Relaxed surfaces of Fe24AsSe3S20 (Cmm2)

Miller indices refer to the conventional cell with roughly a = 10.7 Å, b = 11.1 Å, c = 16.2 Å. A slab's termination, or an adsorbate's site, needn't be the most stable one. Unless it was free, the lattice is the bulk crystal's, which may come from another functional.

A (001) slab (1 As, 24 Fe, 20 S and 3 Se atoms), relaxed in r2SCAN with the first 16 atoms held:
48
Lattice="7.6857 0 0 0.3022 7.6798 0 0 0 27.6396" pbc="T T F"
S 1.997 1.92 12.562
S 5.84 1.92 12.561
S 2.148 5.76 12.561
S 5.991 5.76 12.562
Fe 1.921 0 13.818
Fe 5.764 0 13.818
Fe 0.076 1.92 13.818
Fe 3.918 1.92 13.818
Fe 2.072 3.84 13.818
Fe 5.915 3.84 13.818
Fe 0.227 5.76 13.818
Fe 4.07 5.76 13.818
S 0 0 15.074
S 3.843 0 15.074
S 0.151 3.84 15.074
S 3.994 3.84 15.074
Se 2 1.923 7.061
Se 5.994 5.763 7.062
S 5.843 1.923 7.275
S 2.152 5.763 7.275
Fe 5.771 0.011 8.535
Fe 3.93 1.926 8.535
Fe 7.757 1.921 8.535
Fe 5.916 3.835 8.535
Fe 2.079 3.851 8.535
Fe 0.238 5.766 8.535
Fe 4.065 5.76 8.535
Fe 2.224 7.675 8.535
S 0.003 0.003 9.791
S 3.846 0.003 9.783
S 0.155 3.843 9.783
S 3.997 3.843 9.792
S 2.003 1.926 17.829
S 5.84 1.907 17.847
S 5.971 5.741 17.829
S 2.135 5.76 17.847
Fe 3.912 1.9 19.097
Fe 7.759 1.897 19.102
Fe 2.052 3.834 19.097
Fe 5.923 3.833 19.097
Fe 4.063 5.768 19.097
Fe 7.901 5.771 19.102
Fe 2.201 7.679 19.102
Fe 6.077 7.668 19.102
S 7.83 3.834 20.357
S 4.139 7.674 20.357
Se 3.988 3.834 20.573
As 7.982 7.674 20.566

A (001) slab (1 As, 24 Fe, 20 S and 3 Se atoms), relaxed in r2SCAN with the first 16 atoms held:
48
Lattice="7.6857 0 0 0.3022 7.6798 0 0 0 27.6049" pbc="T T F"
Se 1.997 1.92 12.53
Se 5.991 5.76 12.53
S 5.839 1.921 12.733
S 2.149 5.759 12.733
Fe 5.767 0.01 13.997
Fe 3.928 1.923 14
Fe 7.752 1.918 13.997
Fe 2.076 3.849 14
Fe 5.912 3.831 14
Fe 0.236 5.762 13.997
Fe 4.06 5.757 14
Fe 2.221 7.67 13.997
S 3.843 0 15.246
S 0.151 3.84 15.246
S 0 0 15.252
S 3.994 3.84 15.256
S 2.01 1.932 7.068
S 5.847 1.913 7.085
S 5.979 5.748 7.067
S 2.141 5.768 7.085
Fe 1.906 0.005 8.341
Fe 0.08 1.904 8.341
Fe 3.919 1.904 8.334
Fe 2.056 3.841 8.334
Fe 5.931 3.839 8.334
Fe 4.069 5.776 8.334
Fe 7.908 5.775 8.341
Fe 6.082 7.675 8.341
S 3.843 0 9.603
S 0.151 3.84 9.603
As 0 0 9.803
Se 3.994 3.84 9.806
S 1.997 1.92 18.021
S 5.84 1.92 18.021
S 2.148 5.76 18.021
S 5.991 5.76 18.021
Fe 1.921 0 19.278
Fe 5.764 0 19.278
Fe 0.075 1.92 19.278
Fe 3.918 1.92 19.278
Fe 2.072 3.84 19.278
Fe 5.915 3.84 19.278
Fe 0.226 5.76 19.278
Fe 4.069 5.76 19.278
S 0 0 20.537
S 3.843 0 20.537
S 0.151 3.84 20.537
S 3.994 3.84 20.536
